Relaxed structures: amorphous SiO2/HfO2 with an oxide layer of 75% Sm and 25% Dy

Each slab has the added oxide between SiO2 below and HfO2 above. Learned potentials melted, quenched and relaxed it. DFT then relaxed only its middle, for up to 12 steps.

A slab (Dy2Hf24O108Si24Sm6), relaxed in r2SCAN:
164
Lattice="10.5 0 0 0 10.5 0 0 0 30" pbc="T T F"
O 4.485 0.013 5.114
O 4.401 7.62 5.176
O 4.502 2.638 5.66
Si 3.951 9.093 5.713
O 2.312 8.982 5.754
O 3.802 5.15 5.856
Si 5.057 1.201 6.111
O 6.688 1.162 6.276
O 2.048 3.235 6.488
Si 3.596 3.694 6.504
Si 4.222 6.594 6.457
O 0.42 6.954 6.891
Si 1.615 8.083 6.963
O 10.227 4.294 7.113
O 8.996 0.065 7.163
O 5.656 6.439 7.199
O 4.698 9.013 7.176
O 8.428 6.353 7.389
O 2.917 7.122 7.372
Si 7.608 0.792 7.592
O 4.47 0.941 7.628
Si 0.862 3.185 7.588
Si 9.959 5.845 7.63
O 0.477 1.61 7.771
O 0.916 9.347 7.764
Si 10.395 0.1 8.025
O 4.059 3.789 8.052
Si 6.963 6.134 8.091
Si 5.059 10.08 8.324
O 6.933 4.547 8.382
O 8.03 2.126 8.463
O 6.671 10.283 8.491
O 1.39 3.783 9.015
O 10.481 6.008 9.201
Si 7.731 3.439 9.378
O 7.02 7.002 9.454
O 10.037 0.012 9.608
Si 4.207 3.368 9.613
O 9.304 3.889 9.736
O 4.236 9.917 9.69
O 5.403 2.34 9.751
Si 0.241 4.553 9.854
O 4.367 4.794 10.471
O 3.057 2.629 10.566
O 7.325 3.286 10.926
Si 6.505 7.272 10.945
O 5.021 7.855 10.881
Si 10.257 0.457 11.136
Si 4.142 9.183 11.13
O 0.68 1.783 11.203
O 1.022 4.399 11.286
Si 1.804 2.866 11.561
O 2.684 8.675 11.578
O 8.83 0.752 11.836
Sm 5.823 1.735 11.842
O 6.367 5.865 11.802
O 7.53 8.205 11.765
Si 4.931 5.025 11.97
O 0.423 9.802 12.019
O 4.649 10.228 12.267
O 5.306 3.708 12.795
Si 1.569 8.954 12.751
O 3.945 5.92 12.931
Sm 7.879 4.269 12.979
O 2.244 3.029 13.081
O 0.978 7.595 13.343
Si 8.472 0.846 13.448
Sm 1.243 5.41 13.363
Si 7.23 8.481 13.367
O 7.445 2.087 13.479
O 9.97 4.269 13.643
O 5.679 8.231 13.631
O 7.536 10.031 13.73
O 2.262 9.72 14.027
O 8.168 7.451 14.178
O 9.715 0.968 14.426
Hf 4.3 9.529 14.36
Si 3.96 6.04 14.593
O 4.467 0.959 14.967
O 2.844 4.917 15.005
O 3.395 7.523 14.991
O 7.693 4.493 15.149
Dy 2.971 2.606 15.201
O 5.277 5.934 15.504
O 10.154 6.41 15.523
Si 8.887 7.468 15.661
Sm 9.837 4.112 15.926
O 9.574 8.964 15.867
O 0.956 2.253 16.015
Sm 1.254 8.074 16.013
O 5.142 9.117 16.148
Hf 10.181 0.508 16.361
Hf 6.761 4.961 16.773
O 7.797 7.021 16.793
Sm 5.831 0.704 16.945
O 8.248 0.898 16.942
O 5.84 3.176 17.128
Hf 4.583 7.42 17.118
O 1.341 10.017 17.26
O 3.24 2.732 17.532
O 0.896 4.582 17.561
O 2.68 7.346 17.584
O 8.382 4.137 17.744
O 5.198 5.612 18.041
O 10.242 7.493 18.12
O 10.292 1.525 18.178
Hf 1.354 2.81 18.17
O 4.229 10.448 18.383
O 7.224 9.541 18.469
Hf 4.689 3.591 18.796
Hf 8.44 0.84 18.999
Dy 1.337 6.292 19.04
Hf 8.52 7.928 18.966
O 4.931 8.02 18.962
Hf 2.366 9.839 19.209
O 7.431 6.225 19.313
O 6.442 1.245 19.52
Hf 8.26 4.385 19.662
O 3.611 5.043 19.823
Hf 5.634 9.818 19.903
O 9.357 9.819 19.883
O 10.011 5.3 19.998
O 1.427 3.408 20.08
O 6.287 3.886 20.078
O 8.982 2.472 20.188
Hf 5.351 6.428 20.236
O 1.533 8.3 20.157
O 1.463 0.69 20.388
O 4.075 2.47 20.444
O 6.599 8.236 20.791
O 3.804 10.021 20.832
O 9.241 7.517 20.947
Hf 0.218 2.278 21.363
Hf 2.967 3.988 21.537
O 4.034 7.117 21.549
Hf 5.682 2.221 21.686
Hf 10.278 9.224 21.712
O 6.443 0.21 21.913
O 6.457 5.88 21.881
Hf 10.357 5.85 21.907
O 1.898 5.58 22.058
Hf 2.801 0.489 22.293
O 9.991 3.914 22.339
O 9.95 0.746 22.435
Hf 7.664 7.532 22.374
O 2.049 2.417 22.465
O 7.471 2.621 22.631
O 4.683 4.041 22.567
O 1.516 9.544 22.596
O 0.429 7.455 22.844
Hf 2.521 7.613 22.848
O 8.606 9.212 22.991
O 4.518 1.232 23.116
O 8.727 5.954 23.08
O 3.638 9.346 23.548
Hf 5.557 9.797 23.53
Hf 8.239 0.87 23.551
Hf 5.325 5.754 23.59
O 6.123 7.825 23.7
Hf 8.364 3.997 23.765
O 3.571 6.486 24.092
O 6.709 4.756 24.564
O 6.797 0.178 24.72
O 8.962 2.341 24.669

A slab (Dy2Hf24O108Si24Sm6), relaxed in r2SCAN:
164
Lattice="10.5 0 0 0 10.5 0 0 0 29" pbc="T T F"
O 0.985 2.749 5.192
O 1.237 5.369 5.319
O 4.037 5.784 5.39
O 2.299 7.861 5.544
O 2.121 0.061 5.566
O 10.129 0.573 5.567
O 9.185 4.072 5.775
Si 1.067 1.28 5.901
Si 0.334 4.105 5.889
O 6.572 4.59 5.878
Si 2.515 6.272 5.867
O 6.233 7.219 5.938
O 8.583 8.67 5.871
O 7.373 2.01 5.954
Si 5.492 5.781 6.204
Si 7.741 3.559 6.405
Si 1.964 9.177 6.441
O 6.373 9.893 6.411
Si 9.562 9.841 6.479
Si 7.108 8.425 6.57
Si 7.122 0.737 6.969
O 0.416 9.106 6.991
O 8.574 0.166 7.496
O 1.441 1.63 7.47
O 0.587 4.054 7.49
O 2.531 6.176 7.484
O 5.068 5.57 7.764
O 2.905 9.26 7.767
O 3.155 3.699 8.034
O 7.752 3.458 8.061
O 7.347 8.009 8.13
O 6.284 1.317 8.226
Si 1.657 3.068 8.206
Si 3.575 5.255 8.319
Si 7.182 2.359 9.121
O 9.682 7.797 9.331
Si 2.773 9.008 9.362
Si 8.089 7.945 9.547
O 1.677 7.906 9.748
O 8.396 1.512 9.777
O 1.273 3.061 9.771
O 0.571 5.561 9.843
O 3.643 5.56 9.893
O 4.214 8.514 10.011
Si 0.342 7.125 10.23
O 2.413 10.359 10.188
O 7.514 6.661 10.264
O 7.871 9.373 10.336
O 6.362 2.962 10.427
Si 0.766 4.245 10.771
Si 8.315 0.313 10.867
Si 3.342 5.574 11.485
O 9.729 0.346 11.637
Sm 6.698 5.313 11.638
Si 4.267 8.305 11.624
O 10.012 3.867 11.654
Si 2.547 0.194 11.775
O 2.035 4.651 11.805
O 0.015 7.144 11.806
O 7.178 0.828 11.926
O 2.51 1.735 12.037
Si 6.45 2.285 11.998
O 3.214 7.117 11.986
O 5.695 7.774 12.208
O 4.537 4.85 12.28
O 3.904 9.769 12.296
O 1.416 9.959 12.697
O 5.095 2.014 12.753
O 7.35 3.395 12.758
Si 10.384 10.3 13.015
O 7.805 6.636 13.218
Dy 3.247 3.129 13.458
Sm 9.504 3.076 13.621
Si 6.607 7.693 13.6
O 9.628 9.02 13.598
Hf 9.977 7.019 13.747
O 10.121 0.898 14.209
O 6.923 9.136 14.156
Sm 5.122 0.237 14.343
O 1.146 3.294 14.423
O 1.245 6.677 14.594
O 9.663 5.106 14.66
O 5.786 6.794 14.707
O 3.279 1.42 14.826
O 5.526 2.947 15.525
O 7.052 0.8 15.622
Hf 1.041 5.014 15.613
O 8.963 7.488 15.569
O 4.242 9.149 15.621
O 3.071 4.526 15.725
Sm 8.804 9.676 15.682
Sm 1.4 1.293 15.845
O 8.193 3.241 15.88
Sm 7.687 5.725 15.944
O 0.738 9.551 15.977
Si 6.887 2.307 16.118
Hf 4.844 7.519 16.357
Hf 4.381 3.839 16.936
O 0.634 3.283 17.029
O 5.445 5.445 17.044
O 0.664 6.269 17.335
O 6.535 7.984 17.313
Hf 1.252 8.327 17.355
O 9.777 0.917 17.614
O 3.165 7.398 17.562
O 3.089 2.002 17.759
O 6.687 2.365 17.762
O 8.6 5.304 17.939
Dy 9.047 3.163 18.071
O 10.033 8.57 18.407
O 1.816 9.875 18.646
Hf 1.667 3.356 18.706
O 3.269 4.574 18.68
Hf 9.929 6.289 19.084
O 5.143 10.053 19.054
Hf 6.622 8.324 19.228
O 7.858 9.961 19.2
Hf 9.915 10.437 19.244
Hf 3.29 0.595 19.276
Hf 3.186 6.437 19.331
Hf 6.544 1.09 19.372
O 0.115 4.364 19.357
O 1.4 1.747 19.819
O 8.397 1.922 19.822
O 1.379 7.108 19.788
O 4.894 7.322 19.822
O 8.228 7.271 19.838
O 4.79 1.98 19.872
O 3.071 0.659 21.465
O 6.58 0.663 21.462
O 10.081 0.662 21.458
O 3.068 5.911 21.466
O 6.578 5.916 21.462
O 10.075 5.915 21.469
O 3.073 3.183 21.665
O 6.576 3.187 21.655
O 10.074 3.19 21.656
O 3.083 8.436 21.661
O 6.583 8.439 21.653
O 10.086 8.437 21.661
Hf 1.322 2.069 21.948
Hf 4.826 2.072 21.95
Hf 8.328 2.071 21.944
Hf 4.832 7.323 21.948
Hf 8.332 7.322 21.949
Hf 1.332 7.32 21.955
Hf 3.074 4.655 23.05
Hf 6.577 4.657 23.044
Hf 10.075 4.655 23.05
Hf 3.084 9.905 23.05
Hf 6.585 9.905 23.045
Hf 10.085 9.908 23.046
O 1.327 0.694 23.419
O 4.829 0.696 23.418
O 8.336 0.696 23.413
O 1.326 5.944 23.427
O 4.825 5.947 23.416
O 8.323 5.948 23.422
O 1.32 3.503 23.477
O 4.828 3.507 23.475
O 8.324 3.506 23.472
O 1.337 8.752 23.482
O 4.838 8.755 23.476
O 8.332 8.755 23.474

A slab (Dy2Hf24O108Si24Sm6), relaxed in r2SCAN:
164
Lattice="10.5 0 0 0 10.5 0 0 0 29" pbc="T T F"
O 5.09 1.649 5.222
O 2.459 2.173 5.238
O 3.092 10.142 5.205
O 7.808 2.2 5.487
O 2.63 7.328 5.512
Si 3.602 1.123 5.707
O 6.095 4.151 5.749
O 10.441 2.784 5.802
Si 6.279 2.517 5.939
O 2.141 4.635 5.895
O 9.418 0.23 5.965
O 0.182 6.115 5.957
Si 1.507 3.139 6.134
Si 3.26 8.761 6.055
Si 9.194 1.832 6.263
Si 1.749 6.162 6.287
O 4.846 8.746 6.278
O 8.343 5.433 6.394
O 9.32 8.074 6.522
Si 6.777 5.261 6.739
O 6.265 6.781 6.694
O 7.219 9.412 6.817
Si 9.443 6.507 6.893
Si 8.832 9.543 6.918
Si 6.088 8.315 7.184
O 3.617 1.126 7.338
O 6.202 2.205 7.538
O 2.619 8.9 7.533
O 1.699 2.822 7.729
O 8.988 1.961 7.888
O 1.749 6.509 7.895
O 6.53 4.688 8.239
Si 3.077 2.262 8.365
O 9.324 9.931 8.417
O 4.138 3.494 8.465
O 9.465 6.393 8.525
Si 5.746 3.326 8.616
Si 2.61 7.685 8.607
O 5.972 8.357 8.817
O 3.969 6.852 8.921
Si 9.364 0.916 9.088
O 0.4 1.02 9.572
O 2.99 1.51 9.755
Si 5.032 7.63 9.877
Si 9.527 5.738 10.01
O 1.949 8.116 10.028
O 5.988 3.012 10.176
O 10.267 4.36 10.232
O 8.448 1.238 10.389
O 7.926 5.488 10.37
Si 1.631 1.204 10.552
O 4.277 8.78 10.806
O 5.724 6.75 11.059
O 9.945 6.854 11.164
Si 2.673 8.899 11.237
O 2.051 10.363 11.371
O 1.42 2.367 11.599
Si 6.997 5.835 11.596
Si 5.844 3.047 11.798
Si 7.989 0.773 11.941
O 7.384 9.794 11.91
Sm 9.938 3.221 12.187
O 6.763 1.827 12.335
O 6.527 4.479 12.323
O 4.425 3.058 12.495
Si 9.498 6.716 12.73
O 7.742 6.809 12.683
O 2.65 8.398 12.792
Sm 5.861 8.696 12.922
O 9.21 1.116 12.992
O 9.81 5.234 13.315
Sm 2.672 2.112 13.485
O 4.178 10.424 13.552
O 9.902 7.867 13.73
Si 2.851 9.565 13.969
O 0.702 2.994 14.055
O 1.697 0.1 14.323
O 6.647 9.44 14.745
O 5.427 6.948 14.823
Sm 8.401 8.064 15.337
O 3.32 8.735 15.293
Sm 5.584 0.743 15.444
Dy 10.443 1.131 15.436
O 3.8 2.571 15.454
Sm 5.207 4.428 15.592
Dy 10.353 4.421 15.57
Si 4.17 7.394 15.683
O 6.5 2.695 15.761
O 9.047 2.736 15.822
O 3.244 6.072 15.777
O 8.591 5.854 16.044
O 9.084 10.042 16.176
O 1.165 2.728 16.568
O 4.143 0.579 17.278
Hf 2.905 2.35 17.311
O 4.319 7.791 17.296
Hf 7.811 2.667 17.368
O 1.045 5.165 17.403
O 1.559 0.447 17.477
O 6.787 0.713 17.531
O 3.813 4.238 17.572
O 6.52 4.555 17.559
O 6.982 7.914 17.636
O 9.394 7.864 17.643
O 1.742 7.857 17.692
Hf 2.811 6.075 17.855
Hf 2.929 9.486 17.917
Hf 8.205 6.089 17.997
Hf 8.321 9.745 18.041
O 9.229 1.281 18.248
O 9.076 4.102 18.187
Hf 0.421 0.791 19.144
Hf 5.494 0.807 19.128
Hf 0.291 4.472 19.133
Hf 0.278 7.827 19.137
Hf 5.63 7.791 19.125
O 4.235 2.405 19.155
Hf 5.315 4.225 19.175
O 4.361 6.111 19.241
O 4.398 9.493 19.297
O 9.75 9.592 19.446
O 1.343 2.641 19.477
O 6.78 2.603 19.494
O 9.644 6.161 19.478
O 1.682 6.061 19.643
O 6.869 6.115 19.639
O 1.747 9.604 19.616
O 6.907 9.622 19.639
O 5.728 0.848 21.27
O 0.479 0.853 21.259
O 0.474 4.349 21.259
O 5.724 4.343 21.272
O 5.725 7.839 21.272
O 0.476 7.851 21.261
O 3.008 0.848 21.454
O 8.256 0.846 21.464
O 8.251 4.343 21.472
O 3.004 4.352 21.457
O 8.254 7.845 21.467
O 3.005 7.851 21.456
Hf 1.89 2.599 21.738
Hf 1.889 6.1 21.74
Hf 1.891 9.6 21.741
Hf 7.139 2.594 21.759
Hf 7.139 6.095 21.759
Hf 7.143 9.595 21.754
Hf 9.731 0.847 22.849
Hf 4.474 0.847 22.851
Hf 4.472 4.348 22.853
Hf 9.731 4.344 22.851
Hf 4.473 7.847 22.853
Hf 9.729 7.846 22.851
O 0.527 2.6 23.216
O 5.769 2.594 23.231
O 0.525 6.098 23.217
O 5.77 6.092 23.231
O 0.525 9.602 23.215
O 5.769 9.596 23.222
O 3.327 2.599 23.267
O 8.584 2.593 23.284
O 3.327 6.101 23.272
O 8.585 6.098 23.281
O 3.326 9.598 23.275
O 8.583 9.598 23.281

A slab (Dy2Hf24O108Si24Sm6), relaxed in r2SCAN:
164
Lattice="10.5 0 0 0 10.5 0 0 0 29" pbc="T T F"
O 4.387 8.602 5.036
O 2.157 7.042 5.176
O 7.006 9.18 5.201
O 1.742 9.541 5.254
O 4.971 0.527 5.446
O 9.665 8.575 5.463
Si 2.89 8.423 5.611
Si 5.517 9.542 5.752
O 5.868 2.868 5.89
O 2.182 4.626 5.915
O 10.315 5.756 5.855
O 10.125 0.453 5.983
O 7.888 6.806 5.959
Si 8.16 8.385 6.034
O 8.047 4.34 6.06
Si 0.329 9.527 6.073
O 3.144 2.26 6.198
Si 1.388 6 6.153
Si 4.702 1.822 6.357
O 0.4 2.81 6.374
Si 8.85 5.644 6.524
Si 1.938 3.24 6.678
Si 7.188 3.207 6.782
O 8.286 2.009 6.938
Si 9.874 1.693 6.955
O 3.113 8.473 7.228
O 5.635 9.435 7.366
O 8.072 8.752 7.629
O 0.643 9.047 7.611
O 1.496 6.551 7.684
O 4.987 1.571 7.949
O 8.966 5.626 8.147
Si 1.843 8.073 8.152
O 1.97 3.516 8.263
O 6.578 3.609 8.252
O 10.328 1.296 8.44
Si 6.776 9.222 8.492
Si 5.375 2.794 8.973
O 4.262 3.913 9.307
O 6.337 7.905 9.339
O 6.888 10.414 9.516
Si 2.704 3.808 9.61
O 2.106 8.165 9.725
O 1.636 0.12 9.761
Si 0.814 1.468 9.803
Si 9.082 5.519 9.788
O 9.413 4.009 10.292
O 2.128 5.122 10.25
O 8.087 1.871 10.375
O 5.574 2.075 10.39
O 2.146 2.491 10.42
O 7.622 5.871 10.392
O 10.331 6.383 10.474
Si 2.396 9.49 10.636
Si 6.772 1.024 10.663
Si 6.55 7.052 10.696
O 3.919 9.759 10.925
O 4.995 6.565 11.119
O 10.468 1.795 11.152
Si 9.108 2.731 11.251
Si 1.13 5.832 11.334
O 7.041 7.96 11.908
O 2.322 6.756 12.051
O 1.581 9.454 12.069
O 6.586 0.487 12.161
Si 3.887 6.152 12.267
O 0.7 4.76 12.454
Sm 5.248 9.041 12.527
O 3.844 4.575 12.567
O 8.612 2.78 12.773
Sm 2.131 3.199 12.796
Si 1.905 9.997 13.534
O 4.323 7.011 13.585
O 1.803 1.11 13.743
Dy 7.644 1.264 13.961
O 9.074 10.02 14.002
O 3.494 9.855 14.064
O 6.604 9.415 14.385
Si 8.122 8.85 14.618
O 1.167 9.175 14.72
O 3.478 3.051 14.931
O 8.422 7.316 14.861
O 5.575 1.188 15.183
Hf 3.419 1.137 15.29
Sm 2.858 7.55 15.252
Sm 5.109 4.304 15.803
Dy 10.243 10.367 15.97
O 8.601 1.599 16.08
O 4.766 8.392 16.208
O 8.127 9.398 16.256
Hf 5.987 9.941 16.314
O 1.646 1.11 16.393
O 1.139 6.643 16.405
O 3.97 5.885 16.534
O 4.123 0.4 17.121
Sm 8.37 7.243 17.127
O 6.537 5.942 17.505
O 6.237 3.162 17.667
O 10.244 3.173 17.944
Hf 4.893 7.17 17.899
O 10.233 8.639 17.859
O 6.655 0.639 17.982
Hf 8.425 1.852 18.044
O 6.495 8.545 18.005
O 10.089 0.674 18.085
O 3.188 2.904 18.06
O 2.927 8.061 18.106
Hf 1.32 1.865 18.182
Hf 1.052 7.083 18.222
Hf 4.925 1.745 18.425
O 9.603 5.993 18.662
O 1.556 5.439 19.325
O 4.49 5.623 19.27
O 1.707 0.308 19.384
Sm 6.563 4.636 19.383
Hf 10.229 4.355 19.546
Hf 3.144 4.257 19.63
Hf 3.143 9.419 19.623
Hf 6.703 9.701 19.633
Hf 10.036 9.694 19.584
O 8.353 0.453 19.741
O 4.8 0.261 19.773
O 8.418 3.279 19.812
O 4.893 8.23 20.009
O 8.394 8.42 20.041
O 1.365 3.011 20.06
O 4.879 3.054 20.072
O 1.284 8.344 20.097
O 3.121 4.226 21.71
O 6.623 4.223 21.709
O 10.121 4.226 21.709
O 3.128 9.472 21.705
O 6.623 9.475 21.708
O 10.129 9.477 21.705
O 3.124 1.698 21.896
O 6.62 1.697 21.9
O 10.122 1.7 21.903
O 3.122 6.947 21.906
O 6.626 6.945 21.897
O 10.118 6.949 21.904
Hf 1.373 2.815 22.189
Hf 4.871 2.817 22.191
Hf 8.37 2.815 22.191
Hf 1.371 8.063 22.188
Hf 4.875 8.063 22.19
Hf 8.372 8.065 22.188
Hf 3.125 0.227 23.287
Hf 6.621 0.23 23.291
Hf 10.124 0.228 23.289
Hf 3.119 5.477 23.296
Hf 6.622 5.479 23.293
Hf 10.117 5.477 23.294
O 1.376 1.373 23.712
O 4.87 1.378 23.719
O 8.37 1.378 23.718
O 1.37 4.181 23.665
O 4.869 4.185 23.666
O 8.37 4.185 23.664
O 1.366 6.624 23.718
O 4.875 6.626 23.717
O 8.368 6.63 23.724
O 1.377 9.432 23.66
O 4.876 9.434 23.662
O 8.376 9.438 23.657

A slab (Dy2Hf24O108Si24Sm6), relaxed in r2SCAN:
164
Lattice="10.5 0 0 0 10.5 0 0 0 29" pbc="T T F"
O 2.104 0.169 5.218
O 1.002 2.716 5.155
O 2.278 7.878 5.177
O 9.487 4.816 5.273
O 1.642 5.239 5.284
O 3.65 2.209 5.421
O 10.461 9.365 5.48
Si 0.465 4.179 5.698
Si 2.14 1.703 5.77
Si 1.547 9.244 5.759
O 7.857 9.764 5.826
O 6.905 5.936 5.921
O 4.192 6.049 5.863
Si 2.596 6.413 5.882
O 9.032 7.354 5.863
O 5.622 3.816 6.019
Si 8.516 5.862 6.134
O 6.033 1.217 6.192
Si 9.152 8.893 6.292
Si 4.952 2.414 6.368
Si 5.515 5.344 6.535
Si 6.982 0.121 6.894
O 0.287 3.91 7.288
O 2.01 1.713 7.406
O 2.138 6.531 7.437
O 1.738 9.137 7.363
O 8.753 5.523 7.698
O 6.092 9.52 7.724
O 8.085 0.843 7.878
O 4.447 2.524 7.919
O 9.304 9.105 7.927
O 5.449 5.414 8.171
O 3.814 0.083 8.286
Si 2.284 7.912 8.259
Si 3.244 1.565 8.448
Si 9.769 4.477 8.388
O 3.886 8.082 8.508
Si 4.805 9.402 8.695
Si 8.98 10.377 8.872
O 8.511 3.444 9.012
O 10.304 0.537 9.585
O 0.161 4.821 9.665
Si 5.062 5.563 9.718
O 1.638 7.584 9.716
O 2.821 2.125 9.881
O 8.102 9.772 10.083
Si 7.564 3.987 10.209
O 3.486 5.592 10.197
O 5.289 9.389 10.244
O 5.852 4.207 10.262
O 8.057 5.523 10.4
O 5.694 6.852 10.477
Si 2.516 6.81 10.871
Si 0.297 0.583 11.158
Si 5.066 8.129 11.268
O 1.884 0.399 11.431
Si 3.031 1.595 11.415
O 3.489 7.935 11.447
O 7.589 3.05 11.542
O 4.573 1.205 11.647
Si 8.414 9.362 11.618
Sm 0.671 4.212 11.735
O 8.315 7.78 11.842
O 10.379 1.992 11.869
Si 8.157 6.152 11.886
O 9.924 9.946 11.955
O 1.74 6.207 12.141
O 2.747 2.848 12.402
O 7.466 10.319 12.52
Sm 5.472 3.656 12.622
O 9.416 5.449 12.648
O 6.874 5.637 12.734
O 5.554 8.52 12.745
Dy 8.485 1.725 12.994
Hf 5.355 0.024 13.159
O 6.165 1.822 13.718
O 3.458 0.111 13.908
O 1.187 4.312 14.027
O 2.156 8.208 14.302
Hf 1.554 6.263 14.405
O 5.517 4.606 14.645
Sm 8.15 5.178 14.69
Sm 1.996 2.39 14.791
O 8.162 2.876 14.78
Si 2.571 9.633 14.908
O 6.038 10.159 15.051
O 1.257 0.088 15.206
O 10.325 6.46 15.296
O 3.31 5.829 15.449
Hf 6.938 1.397 15.665
Dy 5.672 8.127 15.692
Si 4.422 4.686 15.837
O 7.644 7.202 15.806
O 8.619 0.425 15.853
O 3.698 3.198 16.033
O 3.551 9.405 16.199
O 0.388 2.39 16.327
Hf 10.393 0.249 16.772
O 8.475 4.87 16.904
Hf 9.243 6.885 17.079
O 5.238 4.828 17.25
O 6.08 1.834 17.379
O 10.302 8.641 17.457
Hf 9.774 3.56 17.74
O 5.569 8.752 17.67
O 0.297 5.322 17.834
O 1.622 10.424 17.962
Hf 4.411 3.017 18.199
Hf 3.873 9.846 18.24
O 9.937 1.469 18.357
O 8.014 7.098 18.648
O 3.017 4.312 18.738
O 3.306 1.427 18.766
O 2.881 8.365 18.983
O 8.354 3.468 19.11
Sm 6.801 5.187 19.087
Hf 0.97 8.673 19.21
O 8.075 9.919 19.175
Sm 7.394 1.448 19.392
Hf 1.292 1.451 19.376
Hf 6.701 8.561 19.398
Hf 1.461 5.153 19.454
O 0.53 3.384 19.703
O 5.518 3.265 19.787
O 5.292 10.194 19.787
O 0.409 6.88 19.895
O 5.595 6.878 19.962
O 0.349 10.349 20.048
O 1.458 1.593 21.547
O 6.705 1.589 21.535
O 6.708 5.096 21.538
O 1.458 8.586 21.547
O 6.706 8.588 21.542
O 1.461 5.091 21.554
O 4.178 1.582 21.735
O 9.434 1.592 21.737
O 4.183 5.085 21.744
O 9.435 5.088 21.741
O 4.182 8.582 21.741
O 9.433 8.59 21.735
Hf 0.051 3.34 22.035
Hf 5.294 3.334 22.019
Hf 0.052 6.839 22.032
Hf 5.3 6.835 22.029
Hf 0.049 10.339 22.027
Hf 5.296 10.334 22.024
Hf 2.714 1.581 23.132
Hf 7.961 1.589 23.121
Hf 2.717 5.082 23.137
Hf 7.961 5.088 23.124
Hf 2.714 8.581 23.132
Hf 7.964 8.589 23.124
O 1.422 3.333 23.51
O 6.669 3.341 23.486
O 1.422 6.841 23.509
O 6.671 6.84 23.503
O 1.422 10.338 23.498
O 6.67 10.345 23.493
O 9.111 10.339 23.55
O 3.865 3.328 23.554
O 9.109 3.337 23.556
O 3.865 6.83 23.559
O 9.111 6.841 23.55
O 3.865 10.331 23.557

A slab (Dy2Hf24O108Si24Sm6), relaxed in r2SCAN:
164
Lattice="10.5 0 0 0 10.5 0 0 0 29" pbc="T T F"
O 3.56 4.599 5.035
O 1.228 3.155 5.238
O 6.222 5.467 5.29
O 5.62 2.829 5.362
O 1.014 5.761 5.388
O 0.452 0.403 5.633
O 6.392 0.08 5.746
Si 5.069 4.354 5.682
Si 2.032 4.522 5.687
O 8.871 6.285 5.703
O 6.923 8.059 5.811
O 0.21 8.219 5.893
Si 7.275 6.494 6.045
Si 0.953 1.858 6.199
Si 10.4 6.647 6.19
Si 6.131 1.59 6.314
Si 7.186 9.444 6.625
Si 10.399 9.663 6.566
O 8.786 9.761 6.736
O 2.431 1.623 6.809
O 7.603 1.926 6.873
O 10.278 2.245 7.253
O 4.848 4.446 7.289
O 2.263 4.556 7.299
O 5.017 1.381 7.467
O 8.531 4.134 7.629
O 7.056 6.276 7.636
Si 8.781 2.547 7.761
O 0.083 6.417 7.8
Si 3.51 1.493 8.001
O 0.661 9.747 8.011
O 6.623 9.384 8.161
Si 3.548 4.322 8.258
Si 7.683 5.137 8.567
O 3.064 0.186 8.81
O 3.448 2.837 8.905
O 8.705 2.026 9.275
Si 1.547 10.283 9.275
Si 10.258 6.403 9.381
O 3.527 5.338 9.543
O 6.535 4.716 9.587
O 8.879 5.624 9.605
Si 6.053 9.162 9.641
O 0.694 1.088 9.755
O 4.853 8.154 9.846
O 9.929 7.864 9.989
Si 9.652 1.178 10.248
O 0.981 5.745 10.245
O 6.018 0.167 10.287
O 7.267 8.238 10.359
O 1.691 9.293 10.546
O 9.011 10.21 10.451
Si 2.447 5.4 10.808
Si 8.784 8.654 10.797
Sm 5.606 6.289 10.855
O 4.27 1.916 11.307
Si 5.657 1.098 11.569
O 2.474 3.979 11.597
O 9.657 1.904 11.681
O 3.163 6.55 11.714
O 6.75 2.144 12.15
Si 1.544 9.197 12.173
Si 3.74 3.142 12.258
O 4.934 4.267 12.383
O 8.714 8.426 12.388
O 0.881 0.13 12.641
O 0.784 7.901 12.698
O 5.485 0.007 12.779
O 3.07 9.018 12.823
Si 10.226 1.198 13.009
O 5.246 7.396 12.967
Si 3.605 7.465 13.039
O 7.447 5.537 13.148
Hf 6.689 3.786 13.383
O 3.389 2.402 13.664
O 0.278 2.532 13.84
Dy 9.693 6.934 13.77
Sm 7.256 9.529 13.77
O 9.054 0.568 13.918
O 3.17 6.815 14.43
Sm 4.301 0.317 14.63
O 8.268 3.089 14.631
O 10.382 4.982 14.737
Si 9.806 3.51 14.813
Dy 5.972 6.582 14.936
O 7.97 7.663 14.975
O 2.03 0.089 15.138
O 5.774 4.323 15.117
O 5.225 8.798 15.309
O 6.717 0.624 15.399
Sm 1.976 2.465 15.513
O 0.226 7.792 15.736
Hf 8.47 1.14 15.946
O 2.923 4.361 15.979
O 10.107 2.669 16.226
Sm 1.983 6.33 16.242
O 9.439 9.923 16.156
O 4.123 1.929 16.385
Hf 1.031 9.631 16.455
Hf 4.685 3.975 16.817
Hf 8.714 7.947 16.933
O 4.444 6.323 17.026
O 2.6 8.515 17.084
Hf 4.676 8.418 17.206
O 6.733 7.623 17.369
O 1.566 0.962 17.6
O 9.301 6.238 17.617
O 8.795 1.133 18.009
O 4.914 10.34 17.996
O 1.154 3.962 18.123
O 6.119 4.549 18.073
Hf 3.476 1.286 18.267
Hf 10.333 2.565 18.399
O 9.618 8.913 18.547
O 3.77 3.173 18.612
Hf 5.728 6.177 19.06
O 9.044 3.742 19.194
O 4.975 8.135 19.209
Hf 9.228 5.631 19.484
Hf 9.163 10.44 19.632
Sm 2.335 4.502 19.943
O 0.134 1.297 20.01
Hf 5.411 9.869 20.023
O 7.246 0.083 20.07
O 4.03 5.893 20.081
O 7.439 6.421 20.104
O 3.955 0.76 20.173
O 0.503 6.058 20.174
O 2.144 2.815 21.794
O 5.647 2.819 21.791
O 9.138 2.822 21.795
O 2.16 8.065 21.787
O 5.654 8.068 21.787
O 9.146 8.069 21.794
O 2.149 0.289 21.983
O 5.653 0.292 21.982
O 9.151 0.292 21.985
O 2.153 5.537 21.987
O 5.653 5.54 21.989
O 9.153 5.543 21.997
Hf 0.4 1.405 22.276
Hf 3.901 1.407 22.272
Hf 7.401 1.411 22.274
Hf 0.405 6.653 22.277
Hf 3.904 6.656 22.273
Hf 7.401 6.659 22.279
Hf 2.151 4.069 23.379
Hf 5.649 4.069 23.379
Hf 9.148 4.07 23.384
Hf 2.155 9.318 23.372
Hf 5.654 9.321 23.372
Hf 9.152 9.322 23.377
O 0.394 2.773 23.75
O 3.9 2.775 23.746
O 0.41 8.024 23.744
O 3.908 8.026 23.745
O 7.394 2.777 23.752
O 0.404 5.215 23.809
O 3.899 5.219 23.805
O 7.399 5.22 23.809
O 7.398 8.028 23.751
O 0.402 10.464 23.802
O 3.902 10.468 23.797
O 7.404 10.471 23.799
